Relaxed structures: Fm-3m NaI(100) on P-3m1 CaMg2Sb2(10-11)

8 cells of NaI(100) on 4 of CaMg2Sb2(10-11), with [01-1] along [2-1-1-3]; the film is strained by +0.3% and −2.6% in the plane and +0.8% along its normal. The learned potential PET-MAD placed the film on the substrate, for up to three pairs of terminations. DFT then relaxed up to 6 Å on each side of the interface, with the rest of the substrate held and the rest of the film rigid, and the same atoms of each slab alone.

The interface (28 Ca, 48 I, 56 Mg, 48 Na and 56 Sb atoms), relaxed in r2SCAN+rVV10:
236
Lattice="2.3259 8.547 0 -16.2813 8.547 0 0 0 56" pbc="T T F"
Mg -0.001 2.035 7.186
Mg -11.631 10.582 7.186
Mg -6.979 10.582 7.186
Mg -2.327 10.582 7.186
Sb -2.327 3.494 7.551
Sb -13.957 12.041 7.551
Sb -9.305 12.041 7.551
Sb -4.653 12.041 7.551
Ca -9.305 5.756 8.027
Ca -4.653 5.756 8.027
Ca -0.001 5.756 8.027
Ca -11.631 14.303 8.027
Sb -11.631 7.971 8.121
Sb -6.979 7.971 8.121
Sb -2.327 7.971 8.121
Sb -13.957 16.518 8.121
Mg -13.956 9.363 8.993
Mg -9.305 9.363 8.993
Mg -4.653 9.363 8.993
Mg -0.001 9.363 8.993
Mg -6.976 3.855 10.39
Mg -2.324 3.855 10.39
Mg -13.953 12.402 10.39
Mg -9.301 12.402 10.39
Sb -9.304 5.334 11.165
Sb -4.652 5.334 11.165
Sb 0 5.334 11.165
Sb -11.63 13.881 11.165
Ca -11.629 7.624 11.43
Ca -6.977 7.624 11.43
Ca -2.325 7.624 11.43
Ca -13.955 16.171 11.43
Sb -2.326 1.319 11.778
Sb -13.955 9.866 11.778
Sb -9.304 9.866 11.778
Sb -4.652 9.866 11.778
Mg -4.652 2.77 12.525
Mg 0 2.77 12.525
Mg -11.63 11.317 12.525
Mg -6.978 11.317 12.525
Mg -9.304 5.781 13.961
Mg -4.652 5.781 13.961
Mg 0 5.781 13.961
Mg -11.63 14.328 13.961
Sb -11.63 7.232 14.709
Sb -6.978 7.232 14.709
Sb -2.326 7.232 14.709
Sb -13.955 15.779 14.709
Ca -13.955 9.498 15.02
Ca -9.304 9.498 15.02
Ca -4.652 9.498 15.02
Ca 0 9.498 15.02
Sb -4.652 3.218 15.331
Sb 0 3.218 15.331
Sb -11.63 11.765 15.331
Sb -6.978 11.765 15.331
Mg -6.978 4.669 16.078
Mg -2.326 4.669 16.078
Mg -13.955 13.216 16.078
Mg -9.304 13.216 16.078
Mg -11.63 7.68 17.514
Mg -6.978 7.68 17.514
Mg -2.326 7.68 17.514
Mg -13.955 16.227 17.514
Sb -13.955 9.131 18.262
Sb -9.304 9.131 18.262
Sb -4.652 9.131 18.262
Sb 0 9.131 18.262
Ca -4.652 2.85 18.573
Ca 0 2.85 18.573
Ca -11.63 11.397 18.573
Ca -6.978 11.397 18.573
Sb -6.978 5.117 18.884
Sb -2.326 5.117 18.884
Sb -13.955 13.664 18.884
Sb -9.304 13.664 18.884
Mg -9.304 6.568 19.631
Mg -4.652 6.568 19.631
Mg 0 6.568 19.631
Mg -11.63 15.115 19.631
Mg -13.955 9.579 21.067
Mg -9.304 9.579 21.067
Mg -4.652 9.579 21.067
Mg 0 9.579 21.067
Sb -4.652 2.482 21.815
Sb 0 2.482 21.815
Sb -11.63 11.029 21.815
Sb -6.978 11.029 21.815
Ca -6.978 4.749 22.126
Ca -2.326 4.749 22.126
Ca -13.955 13.296 22.126
Ca -9.304 13.296 22.126
Sb -9.304 7.016 22.437
Sb -4.652 7.016 22.437
Sb 0 7.016 22.437
Sb -11.63 15.563 22.437
Mg -11.63 8.467 23.184
Mg -6.978 8.467 23.184
Mg -2.326 8.467 23.184
Mg -13.955 17.014 23.184
Mg -4.652 2.931 24.62
Mg 0 2.93 24.62
Mg -11.63 11.477 24.62
Mg -6.978 11.477 24.62
Sb -13.955 12.947 25.337
Sb -9.299 12.955 25.338
Sb -6.989 4.381 25.36
Sb -2.344 4.367 25.351
Ca -4.671 6.617 25.72
Ca -0.017 6.602 25.716
Ca -9.3 6.657 25.706
Ca -11.619 15.202 25.681
Sb 0.025 0.37 25.955
Sb -11.603 8.935 25.978
Sb -6.975 8.906 25.988
Sb -2.339 8.873 25.971
Mg -2.336 1.78 26.675
Mg -13.924 10.413 26.738
Mg -9.277 10.417 26.728
Mg -4.644 10.357 26.712
Mg -13.925 13.454 28.149
Mg -9.274 13.511 28.127
Mg -2.351 4.81 28.154
Mg -6.994 4.863 28.161
Sb -11.619 14.977 28.938
Sb -0.052 6.19 29.032
Sb -9.312 6.358 29.043
Ca 2.283 8.456 29.034
Sb -4.697 6.2 29.076
Ca -2.368 8.396 29.17
Ca -6.987 8.538 29.207
Ca -11.596 8.636 29.151
Sb -2.308 2.087 29.469
Sb -4.638 10.732 29.505
Sb -13.82 10.863 29.543
Sb -9.239 10.886 29.522
Mg 0.035 3.533 29.988
Mg -4.603 3.553 30.068
Mg -6.896 12.301 30.119
Mg -11.496 12.431 30.084
Na -5.531 6.086 32.343
Na -10.005 6.816 32.324
I -2.793 7.755 32.574
Na -14.391 7.898 32.625
I -7.266 8.49 32.605
Na -0.119 9.26 32.603
I -11.706 9.318 32.738
Na -4.572 10.23 32.705
I 1.51 6.528 32.838
Na -9.035 10.986 32.798
I -10.647 13.598 32.771
I 0.127 2.329 32.931
I -4.149 3.452 32.941
Na -1.314 5.121 32.865
Na -13.425 12.157 32.912
I -6.271 12.767 32.91
I -5.729 5.932 35.928
I -10.105 6.913 35.933
I -1.381 4.895 36.016
Na 1.41 6.469 35.999
Na -2.976 7.548 35.97
I -14.447 8.031 35.958
Na -7.357 8.525 35.973
I -0.232 9.149 35.962
Na -11.695 9.569 36.007
I -4.593 10.175 35.952
I -8.948 11.175 35.986
I -13.297 12.272 36.032
Na -10.535 13.879 36.014
Na 0.197 2.165 36.087
Na -4.161 3.263 36.107
Na -6.173 12.843 36.089
I 0.218 2.157 39.214
I -4.143 3.225 39.214
Na -1.381 4.828 39.214
Na -5.742 5.896 39.214
I 1.381 6.43 39.214
Na -10.103 6.964 39.214
I -2.98 7.498 39.214
Na -14.464 8.033 39.214
I -7.341 8.567 39.214
Na -0.218 9.101 39.214
I -11.702 9.635 39.214
Na -4.579 10.169 39.214
Na -8.94 11.238 39.214
Na -13.301 12.306 39.214
I -6.178 12.84 39.214
I -10.539 13.909 39.214
Na 0.218 2.157 42.428
Na -4.143 3.225 42.428
I -1.381 4.828 42.428
I -5.742 5.896 42.428
Na 1.381 6.43 42.428
I -10.103 6.964 42.428
Na -2.98 7.498 42.428
I -14.464 8.033 42.428
Na -7.341 8.567 42.428
I -0.218 9.101 42.428
Na -11.702 9.635 42.428
I -4.579 10.169 42.428
I -8.94 11.238 42.428
I -13.301 12.306 42.428
Na -6.178 12.84 42.428
Na -10.539 13.909 42.428
I 0.221 2.16 45.599
I -4.14 3.228 45.599
I 1.384 6.433 45.599
I -2.977 7.502 45.599
I -7.338 8.57 45.599
I -11.699 9.638 45.599
I -6.175 12.843 45.599
I -10.536 13.912 45.599
Na -1.37 4.835 45.668
Na -5.731 5.903 45.668
Na -10.092 6.971 45.668
Na -14.453 8.04 45.668
Na -0.207 9.108 45.668
Na -4.568 10.176 45.668
Na -8.929 11.245 45.668
Na -13.29 12.313 45.668
Na 0.226 2.161 48.709
Na -4.135 3.229 48.709
Na 1.389 6.435 48.709
Na -2.972 7.503 48.709
Na -7.333 8.571 48.709
Na -11.694 9.64 48.709
Na -6.17 12.845 48.709
Na -10.531 13.913 48.709
I -1.373 4.831 48.897
I -5.735 5.9 48.897
I -10.096 6.968 48.897
I -14.457 8.037 48.897
I -0.211 9.105 48.897
I -4.572 10.173 48.897
I -8.933 11.242 48.897
I -13.294 12.31 48.897

The strained slab of Fm-3m NaI(100) alone (48 I and 48 Na atoms), relaxed in r2SCAN+rVV10:
96
Lattice="2.3259 8.547 0 -16.2813 8.547 0 0 0 30.24" pbc="T T F"
I -11.704 9.641 7.046
I -6.179 12.847 7.047
I 0.215 2.159 7.051
I -4.148 3.226 7.054
I 1.38 6.431 7.052
I -2.982 7.499 7.051
I -7.339 8.575 7.054
I -10.538 13.913 7.051
Na -1.383 4.831 7.237
Na -5.746 5.902 7.235
Na -10.103 6.97 7.233
Na -14.467 8.036 7.231
Na -0.218 9.102 7.236
Na -4.565 10.182 7.232
Na -8.943 11.239 7.23
Na -13.3 12.308 7.232
Na 0.214 2.156 10.269
Na -4.147 3.226 10.267
I -1.387 4.827 10.341
I -5.747 5.895 10.341
Na 1.382 6.436 10.264
I -10.108 6.966 10.34
Na -2.99 7.497 10.263
I -14.465 8.037 10.339
Na -7.35 8.569 10.268
I -0.222 9.103 10.342
Na -11.702 9.639 10.263
I -4.588 10.169 10.34
I -8.947 11.241 10.34
I -13.305 12.31 10.341
Na -6.184 12.839 10.255
Na -10.546 13.91 10.265
I 0.212 2.156 13.511
I -4.149 3.224 13.511
Na -1.387 4.827 13.511
Na -5.748 5.895 13.511
I 1.375 6.429 13.511
Na -10.109 6.964 13.511
I -2.986 7.498 13.511
Na -14.47 8.032 13.511
I -7.347 8.566 13.511
Na -0.224 9.1 13.511
I -11.708 9.635 13.511
Na -4.585 10.169 13.511
Na -8.946 11.237 13.511
Na -13.307 12.306 13.511
I -6.184 12.84 13.511
I -10.545 13.908 13.511
Na 0.212 2.156 16.725
Na -4.149 3.224 16.725
I -1.387 4.827 16.725
I -5.748 5.895 16.725
Na 1.375 6.429 16.725
I -10.109 6.964 16.725
Na -2.986 7.498 16.725
I -14.47 8.032 16.725
Na -7.347 8.566 16.725
I -0.224 9.1 16.725
Na -11.708 9.635 16.725
I -4.585 10.169 16.725
I -8.946 11.237 16.725
I -13.307 12.306 16.725
Na -6.184 12.84 16.725
Na -10.545 13.908 16.725
I 0.215 2.159 19.896
I -4.146 3.228 19.896
I 1.378 6.433 19.896
I -2.983 7.501 19.896
I -7.344 8.569 19.896
I -11.705 9.638 19.896
I -6.181 12.843 19.896
I -10.542 13.911 19.896
Na -1.376 4.834 19.965
Na -5.737 5.902 19.965
Na -10.098 6.971 19.965
Na -14.459 8.039 19.965
Na -0.213 9.107 19.965
Na -4.574 10.176 19.965
Na -8.935 11.244 19.965
Na -13.296 12.312 19.965
Na 0.22 2.16 23.006
Na -4.141 3.229 23.006
Na 1.383 6.434 23.006
Na -2.978 7.502 23.006
Na -7.339 8.571 23.006
Na -11.7 9.639 23.006
Na -6.176 12.844 23.006
Na -10.537 13.912 23.006
I -1.38 4.831 23.194
I -5.741 5.899 23.194
I -10.102 6.968 23.194
I -14.463 8.036 23.194
I -0.217 9.104 23.194
I -4.578 10.173 23.194
I -8.939 11.241 23.194
I -13.3 12.309 23.194
